Relaxed structures: amorphous Zr56Hf17Si17Y10 oxynitride with 15% N

A learned potential made each cell by melting and quenching, and DFT then relaxed it at 0 K.

A cell of the glass, with its volume free (Hf6N10O55Si6Y4Zr20), relaxed in r2SCAN+rVV10:
101
Lattice="10.8357 0 0 0 10.8357 0 0 0 10.8357" pbc="T T T"
O 2.213 7.959 0.159
Y 4.717 6.565 0.307
Hf 6.031 0.284 0.407
O 8.069 3.867 0.39
O 10.219 0.615 0.453
O 10.73 3.091 0.486
O 2.157 0.237 0.559
Zr 7.958 7.611 0.612
Hf 4.246 3.033 0.833
O 3.426 4.927 0.913
Zr 1.541 4.291 1.155
O 7.508 9.516 1.19
O 9.265 6.041 1.338
Zr 8.945 1.959 1.49
O 6.539 6.445 1.575
O 4.627 1.202 1.813
O 2.478 2.596 1.897
O 5.817 3.598 2.123
Hf 7.513 4.81 2.286
N 7.188 0.906 2.396
Zr 2.749 0.636 2.641
O 3.838 9.4 2.606
Si 10.183 6.086 2.734
Y 2.204 7.882 2.71
N 0.589 4.96 2.79
O 3.987 6.589 2.802
Si 7.573 10.143 2.757
O 8.723 3.361 2.937
O 10.321 1.489 3.034
O 1.364 10.01 3.169
O 10.811 7.487 3.285
O 9.037 9.805 3.301
O 6.377 9.331 3.541
Zr 5.704 2.002 3.669
O 8.894 5.781 3.708
Si 4.813 9.63 3.889
Zr 10.623 10.727 4.123
Zr 4.612 5.372 4.221
N 4.387 0.412 4.314
O 1.869 1.655 4.29
Y 10.678 3.329 4.26
N 4.08 3.388 4.322
O 6.606 5.062 4.312
O 2.16 7.339 4.909
Si 2.807 2.694 5.172
O 4.422 8.89 5.312
O 6.67 1.767 5.384
Zr 0.177 7.258 5.503
O 1.667 3.733 5.722
Zr 8.235 5.356 5.662
O 10.276 9.284 5.671
O 9.04 3.45 5.831
O 10.608 5.354 5.813
O 7.899 10.376 5.787
O 10.599 1.045 6.021
O 4.358 6.034 6.141
N 8.861 7.314 6.116
O 2.005 9.784 6.257
Hf 3.796 10.723 6.309
Si 8.53 8.982 6.387
Si 6.974 0.688 6.544
O 3.311 1.858 6.521
Zr 3.154 7.674 6.71
O 5.611 0.054 7.194
O 7.061 8.537 7.302
Zr 0.388 10.283 7.327
Zr 9.586 2.344 7.42
Zr 1.153 4.805 7.426
O 7.051 5.619 7.361
N 1.327 7.017 7.486
O 7.829 1.295 7.792
O 9.331 9.316 7.844
O 5.527 3.217 7.885
O 3.13 4.385 8.01
Hf 5.11 5.239 7.966
O 3.77 9.314 7.995
Zr 8.318 7.174 8.378
Zr 3.665 2.43 8.591
N 0.25 3.35 8.57
O 9.98 5.928 8.567
O 2.374 0.721 8.746
O 10.434 0.81 8.689
O 8.481 3.639 8.653
O 4.364 6.999 8.687
Hf 5.69 8.87 8.729
O 0.968 9.354 9.102
Zr 6.784 2.976 9.563
Zr 0.558 7.373 9.597
O 6.843 10.203 9.574
N 6.794 7.318 9.8
Y 8.978 10.373 9.838
Zr 9.82 4.424 9.99
O 5.461 4.606 10.043
Zr 2.786 9.746 10.046
N 5.07 1.794 10.135
N 9.489 8.006 10.134
Zr 0.89 1.542 10.188
O 2.56 2.913 10.249
O 0.767 5.533 10.522
O 4.722 9.443 10.624
O 7.72 1.394 10.663

A cell of the glass, with its volume free (Hf6N9O55Si6Y3Zr20), relaxed in r2SCAN+rVV10:
99
Lattice="10.7632 0 0 0 10.7632 0 0 0 10.7632" pbc="T T T"
Y 3.066 3.809 0.116
Zr 5.107 0.634 0.236
O 6.533 2.185 0.155
Zr 2.016 9.325 0.566
O 5.107 4.707 0.682
O 6.823 10.113 0.791
O 1.259 2.474 0.872
O 10.565 5.54 1.226
O 5.974 7.497 1.389
O 9.628 0.557 1.479
N 4.16 2.038 1.497
O 3.26 7.123 1.508
N 4 9.995 1.486
O 7.656 4.286 1.559
Zr 5.956 3.117 1.927
O 0.842 8.221 1.964
O 2.144 4.467 2.119
O 1.541 10.584 2.256
Zr 8.012 0.042 2.435
Si 1.268 3.105 2.372
Zr 1.425 6.379 2.47
Zr 4.604 8.291 2.602
Zr 9.191 4.827 2.696
O 8.963 8.751 2.71
O 7.043 1.636 2.835
Zr 3.356 0.683 2.936
O 10.542 3.219 3.026
O 7.732 6.445 3.148
Zr 0.137 9.615 3.344
O 6.571 9.258 3.437
O 2.033 2.232 3.491
Si 7.763 8.035 3.504
O 10.637 5.959 3.778
O 5.555 3.81 4.015
O 5.145 6.694 3.992
O 9.385 0.001 4.232
N 4.816 1.104 4.437
O 8.227 4.168 4.373
O 2.246 6.664 4.396
N 3.961 9.051 4.549
Zr 6.622 5.498 4.683
O 1.316 10.592 4.85
Y 0.364 1.83 4.955
Si 5.346 2.567 5.109
O 7.802 7.927 5.134
O 10.761 8.399 5.099
Hf 5.537 10.149 5.264
Zr 3.864 7.173 5.556
Zr 0.65 6.165 5.735
O 6.751 2.486 5.974
Zr 8.933 9.447 6.048
O 4.248 3.131 6.201
N 10.584 4.37 6.271
O 7.377 10.605 6.323
Zr 8.623 3.734 6.374
O 5.258 5.832 6.431
O 9.486 1.761 6.528
O 1.782 2.189 6.539
O 7.704 5.574 6.49
Hf 1.313 9.376 6.478
O 5.47 8.417 6.904
N 2.401 5.417 6.99
O 5.048 0.343 7.057
O 2.903 8.102 7.219
N 10.45 10.181 7.35
O 0.407 7.363 7.459
O 2.63 10.492 7.478
Zr 3.452 1.589 7.567
Hf 6.787 7.005 7.644
O 8.446 8.124 7.618
Zr 1.165 3.806 7.766
Hf 4.471 4.493 7.84
Si 10 0.965 7.881
Zr 6.915 1.385 7.863
O 7.948 3.197 8.17
Hf 4.242 9.478 8.278
O 5.381 2.676 8.423
O 0.293 1.944 8.667
O 2.98 3.182 8.737
Zr 2.102 6.751 8.785
O 6.063 5.55 8.917
O 8.785 0.873 8.972
Hf 9.827 7.768 9.128
O 6.322 10.436 9.156
O 3.845 0.426 9.47
O 3.64 5.566 9.464
N 1.04 4.986 9.569
O 6.381 8.001 9.567
N 9.096 5.982 9.681
O 3.605 8.227 9.78
O 0.922 7.935 10.011
Y 7.491 4.125 10.064
Si 7.177 9.374 10.121
O 8.74 9.086 10.152
Si 10.322 5.02 10.395
O 0.975 10.675 10.394
O 9.68 3.487 10.598
Zr 10.491 1.455 10.684
Zr 5.037 6.657 10.678

A cell of the glass, with its volume free (Hf6N10O55Si6Y4Zr20), relaxed in r2SCAN+rVV10:
101
Lattice="10.8811 0 0 0 10.8811 0 0 0 10.8811" pbc="T T T"
O 3.371 5.587 0.002
O 3.9 8.627 0.005
O 1.6 2.271 0.059
N 0.644 10.008 0.171
Y 5.283 1.316 0.543
O 9.485 3.482 0.535
Zr 10.138 5.552 0.643
Zr 9.716 8.863 0.939
Zr 2.28 3.948 0.962
Zr 0.167 1.087 1.079
O 6.918 2.999 1.088
N 5.727 5.558 1.272
O 2.09 7.592 1.308
Zr 4.176 7.003 1.427
O 7.888 8.157 1.423
Zr 2.384 9.755 1.513
O 4.207 10.8 1.849
O 6.938 0.326 1.946
Si 5.863 4.01 1.873
O 8.49 5.35 1.853
O 4.525 3.08 2.033
O 0.854 5.06 1.96
O 9.515 10.696 2.06
O 10.486 7.358 2.229
O 1.504 0.381 2.363
Zr 8.67 3.336 2.522
Hf 7.216 6.749 2.523
O 10.47 2.395 2.562
O 5.404 8.102 2.684
O 2.173 3.027 2.806
Si 8.236 0.204 2.981
O 3.38 6.297 3.14
Zr 1.317 6.928 3.229
Zr 5.615 10.286 3.222
O 6.612 4.006 3.383
N 2.484 8.86 3.566
O 8.329 1.617 3.782
Zr 3.751 2.347 4.032
O 7.781 9.92 4.013
Hf 0.564 3.353 4.067
O 9.532 4.279 4.054
O 8.399 6.949 4.178
N 5.346 1.048 4.434
O 5.928 6.228 4.391
O 0.95 5.264 4.604
Zr 4.277 7.583 4.725
Si 6.013 4.648 4.821
Si 2.267 9.954 4.846
N 2.833 0.644 4.897
O 5.498 9.281 5.019
O 4.518 4.063 5.054
Hf 9.894 5.983 5.225
O 0.324 7.566 5.168
O 2.217 3.079 5.41
O 10.723 1.972 5.47
Y 7.481 8.282 5.613
O 2.921 6.636 5.835
O 0.961 10.085 5.854
O 7.063 4.24 5.962
O 3.242 9.153 6.016
Zr 4.81 0.086 6.216
Y 8.591 1.627 6.216
Zr 1.484 1.289 6.4
Zr 2.683 4.777 6.608
O 5.51 7.351 6.608
O 9.971 4.581 6.666
O 8.779 6.768 6.798
Zr 1.52 8.013 6.806
O 6.722 0.41 6.877
O 3.648 1.314 7.407
O 9.138 0.003 7.644
Zr 8.032 4.679 7.759
N 1.292 6.043 7.8
O 1.638 3.171 7.893
O 4.093 4.663 7.964
O 7.384 8.374 7.953
N 8.866 2.876 8.141
Si 5.769 7.914 8.097
O 0.013 8.601 8.118
O 1.228 0.639 8.365
Zr 0.088 4.47 8.46
N 5.231 9.488 8.511
O 2.634 8.692 8.67
Zr 7.397 10.403 8.691
Zr 9.277 7.555 8.757
Zr 2.771 1.872 9.142
O 5.597 6.758 9.211
Hf 10.574 10.457 9.16
O 6.771 4.035 9.329
N 9.255 5.519 9.324
Si 3.84 9.486 9.469
Hf 4.998 4.878 9.685
O 6.877 1.044 9.93
N 8.863 9.321 9.898
O 3.588 0.148 10.037
Y 1.797 7.064 9.987
Hf 8.253 2.589 10.051
O 9.747 1.134 10.245
O 4.108 3.006 10.278
O 0.93 4.852 10.36
O 10.543 7.341 10.549

A cell of the glass, with its volume free (Hf6N10O55Si6Y4Zr20), relaxed in r2SCAN+rVV10:
101
Lattice="10.9629 0 0 0 10.9629 0 0 0 10.9629" pbc="T T T"
O 9.989 0.902 0.026
Hf 8.397 2.375 0.225
N 10.044 3.707 0.164
O 7.291 9.499 0.263
Zr 2.806 3.631 0.405
O 7.215 4.106 0.372
Y 0.424 8.051 0.45
O 9.141 7.788 0.467
O 1.924 1.741 0.598
Si 2.552 0.219 0.686
O 6.696 1.008 0.735
O 4.542 2.928 0.674
Si 7.671 8.095 1.04
O 6.745 6.721 1.09
O 0.258 5.793 1.292
O 1.339 10.287 1.349
O 2.375 7.61 1.386
Si 10.325 4.47 1.619
O 4.712 8.455 1.649
O 3.702 0.282 1.841
O 2.712 4.828 1.896
Y 0.007 1.144 2.01
Zr 7.743 10.795 2.134
O 8.757 1.666 2.185
Zr 5.1 1.729 2.292
Zr 7.07 4.894 2.331
O 9.01 4.798 2.486
O 0.2 3.434 2.588
O 7.503 8.669 2.568
O 9.79 10.283 2.707
O 0.085 7.907 2.778
O 6.528 3.123 2.925
Zr 1.627 6.249 2.856
Y 2.922 9.326 2.886
Zr 5.744 7.453 3.093
O 5.037 5.573 3.27
N 6.322 0.356 3.459
O 3.956 2.586 3.734
Si 10.576 9.186 3.658
O 7.476 6.395 3.801
O 1.278 1.439 3.855
O 2.543 7.522 4.178
O 0.986 9.837 4.244
O 4.868 8.437 4.491
Hf 0.549 3.12 4.591
N 1.775 4.891 4.561
Y 7.437 2.251 4.727
Hf 3.989 4.264 4.653
O 3.623 10.489 4.692
O 9.555 8.908 4.888
O 9.571 2.809 5.09
Hf 5.774 10.171 5.222
O 10.495 6.214 5.317
Zr 8.566 6.99 5.372
Zr 1.954 0.242 5.511
O 5.853 3.995 5.465
O 7.307 0.383 5.937
Si 0.935 5.603 5.931
N 7.135 8.61 5.936
Zr 3.241 8.176 5.985
O 0.847 1.865 6.276
O 7.565 5.712 6.529
Zr 8.65 9.972 6.648
N 3.3 3.994 6.696
O 0.418 4.238 6.766
O 3.236 1.098 6.928
O 7.613 3.035 6.858
Si 6.65 4.384 6.868
N 1.86 6.63 6.939
O 4.761 9.647 6.917
O 4.535 6.982 7.04
N 1.98 9.512 7.037
Zr 9.619 2.788 7.205
O 9.781 8.201 7.391
O 9.782 0.626 7.463
Zr 2.063 2.627 7.711
Zr 6.163 8.134 7.79
Zr 3.625 5.399 8.054
Zr 0.857 8.089 8.084
N 5.675 4.642 8.229
O 9.169 4.351 8.451
N 7.695 9.65 8.463
Zr 3.57 10.607 8.45
O 0.089 2.611 8.753
O 1.846 0.813 8.994
O 5.089 0.766 9.016
Zr 10.822 0.517 9.249
N 7.267 6.981 9.175
Zr 8.914 8.102 9.301
O 7.974 1.545 9.439
O 2.223 4.206 9.383
O 4.961 8.93 9.357
Zr 10.756 4.64 9.474
O 10.664 6.713 9.47
O 10.779 9.442 9.591
O 2.129 7.849 9.683
Hf 6.714 0.04 9.759
Zr 6.314 5.406 9.978
O 4.389 6.104 10.23
O 3.175 10.202 10.532
Hf 3.822 8.009 10.788

A cell of the glass, with its volume free (Hf6N9O53Si6Y3Zr19), relaxed in r2SCAN+rVV10:
96
Lattice="10.7759 0 0 0 10.7759 0 0 0 10.7759" pbc="T T T"
O 4.692 3.378 0.286
O 6.319 8.523 0.331
Zr 1.287 7.068 0.417
Zr 2.249 10.14 0.446
Si 0.261 1.472 0.601
O 3.05 1.478 0.616
O 9.415 1.282 0.656
O 0.543 3.046 0.663
Zr 8.437 7.998 0.716
Si 4.622 1.79 0.776
Y 9.545 4.528 0.978
O 7.552 2.942 1.151
Y 2.472 4.049 1.158
O 4.087 9.915 1.371
O 0.751 5.469 1.473
O 4.632 6.383 1.618
O 10.237 7.8 1.627
O 8.22 9.824 1.562
Zr 6.175 10.267 1.619
O 0.669 0.497 1.865
N 1.995 8.465 1.858
N 7.648 6.617 2.071
O 5.217 1.56 2.293
Hf 9.459 0.205 2.616
O 2.86 3.343 3.027
Hf 5.791 6.986 3.033
Zr 7.161 2.684 3.111
O 8.645 4.378 3.125
N 5.71 9.02 3.21
Zr 3.471 9.149 3.243
O 7.301 0.49 3.29
Si 8.271 5.924 3.47
Zr 0.445 7.834 3.489
O 2.953 0.297 3.727
O 9.275 1.917 3.663
O 5.524 3.702 3.708
O 10.403 9.795 3.893
O 3.945 7.25 4.122
Hf 3.84 2.145 4.162
O 9.431 6.771 4.326
O 1.524 6.337 4.412
N 6.94 6.077 4.572
O 1.873 8.9 4.579
Zr 6.387 9.992 4.923
Hf 1.357 0.011 5.121
O 5.276 0.864 5.151
Si 2.904 6.588 5.219
O 2.264 1.873 5.541
Zr 5.75 4.605 5.568
Zr 9.056 2.025 5.668
N 7.165 2.953 5.653
O 4.676 9.228 5.828
O 3.907 5.497 5.902
O 7.486 8.69 6.036
O 10.532 0.7 6.127
O 4.484 2.998 6.122
Zr 8.165 6.823 6.18
O 7.639 0.412 6.325
O 9.909 3.579 6.416
O 2.519 7.39 6.672
Zr 6.053 1.73 6.821
O 2.005 10.27 6.991
O 6.929 5.384 7.068
O 1.828 4.486 7.169
Zr 2.726 2.679 7.346
Zr 3.59 9.024 7.397
O 9.923 8.978 7.352
O 9.554 5.959 7.504
Zr 7.953 9.606 7.967
Zr 10.738 4.187 8.077
Y 0.181 0.091 8.225
O 4.247 1.392 8.211
O 0.957 2.317 8.239
O 7.803 7.486 8.247
O 5.894 10.247 8.221
Zr 2.721 5.945 8.333
O 8.658 0.733 8.692
O 3.867 4.138 8.711
O 4.172 7.488 8.658
O 6.349 3.044 8.836
Hf 10.141 7.557 8.772
Hf 7.788 5.411 8.895
N 0.834 6.048 9.13
Si 4.86 0.251 9.239
N 9.033 3.771 9.504
O 3.59 10.013 9.48
Si 5.229 4.002 9.614
O 9.014 9.053 9.753
N 6.023 5.456 9.927
O 1.045 8.713 9.875
Zr 7.968 2.107 10.05
O 0.919 0.626 10.18
O 9.082 6.376 10.287
O 3.022 6.113 10.526
N 5.709 0.855 10.587
Zr 4.968 7.072 10.556

A cell of the glass, with its volume free (Hf6N10O55Si6Y4Zr20), relaxed in r2SCAN+rVV10:
101
Lattice="10.8538 0 0 0 10.8538 0 0 0 10.8538" pbc="T T T"
O 10.36 1.586 0.054
O 2.792 3.181 0.124
O 6.601 2.618 0.179
Zr 9.665 5.918 0.233
Y 5.786 7.818 0.226
O 7.944 7.159 0.526
O 9.884 9.438 0.497
O 2.044 0.24 0.742
N 0.809 6.271 0.704
Zr 0.89 3.865 0.892
Zr 3.608 1.415 1.124
N 6.55 4.938 1.16
O 6.889 9.816 1.194
O 3.876 6.46 1.26
O 9.77 4.319 1.533
Y 0.093 0.202 1.666
Zr 8.648 8.782 1.85
N 5.418 0.999 2.117
O 4.516 9.218 2.092
Zr 6.506 2.953 2.231
O 0.559 2.355 2.336
O 4.357 3.261 2.295
O 8.279 1.806 2.43
O 9.555 6.89 2.371
O 1.307 8.736 2.442
Si 5.773 10.223 2.363
O 1.746 4.84 2.543
Hf 7.548 5.978 2.609
Zr 0.825 6.776 2.789
Zr 3.781 5.234 2.995
O 7.001 7.863 2.992
O 9.253 10.189 3.144
O 3.001 0.446 3.235
Zr 9.732 3.097 3.18
O 7.833 4.121 3.442
Hf 2.919 9.279 3.491
O 2.656 6.887 3.851
O 6.378 10.102 3.895
N 5.646 5.756 3.951
Zr 7.946 0.658 4.14
Zr 4.242 1.897 4.07
N 6.268 2.343 4.522
O 3.278 3.613 4.531
O 9.612 1.731 4.695
O 10.161 4.289 4.833
O 8.321 6.196 4.765
O 4.286 8.474 4.801
O 0.208 6.717 4.859
Zr 6.091 7.814 4.876
Zr 6.737 4.521 5.257
O 1.859 9.286 5.293
Si 9.804 5.829 5.358
Zr 2.424 7.326 5.974
O 7.655 0.685 6.126
O 4.067 1.543 6.057
N 1.231 1.665 6.185
Zr 10.355 2.716 6.387
Hf 2.693 3.214 6.454
O 3.034 5.377 6.481
O 6.501 6.165 6.6
O 6.511 8.884 6.564
Zr 5.986 1.849 6.725
O 8.037 3.586 6.736
O 5.297 3.893 6.711
Zr 1.147 10.613 6.787
O 9.985 10.123 6.906
O 0.885 4.116 7.011
O 9.631 5.766 6.978
O 4.101 7.499 7.183
O 1.156 7.411 7.549
Hf 7.964 10.092 7.501
Zr 4.689 5.625 7.748
O 3.065 10.081 7.822
O 5.865 0.151 7.88
O 8.531 8.272 8.074
Zr 4.954 9.134 8.097
Zr 7.886 6.45 8.183
N 9.674 2.385 8.334
Zr 0.612 5.588 8.338
O 3.275 3.017 8.373
Si 8.2 3.226 8.367
O 6.925 2.232 8.571
N 0.698 0.15 8.924
O 5.992 6.726 9.045
Y 10.348 8.937 9.182
O 8.791 0.064 9.261
N 2.753 5.502 9.307
O 9.904 6.691 9.272
Si 10.17 1.116 9.372
N 7.867 4.573 9.425
O 6.444 9.289 9.492
Si 3.399 3.96 9.665
O 5.044 4.289 9.724
Hf 2.478 10.255 9.773
O 0.072 4.405 9.955
O 3.94 8.522 9.955
Y 6.531 0.564 10.119
O 1.428 8.604 10.154
O 4.26 0.577 10.308
Si 6.546 4.188 10.494
Hf 2.566 7.018 10.692
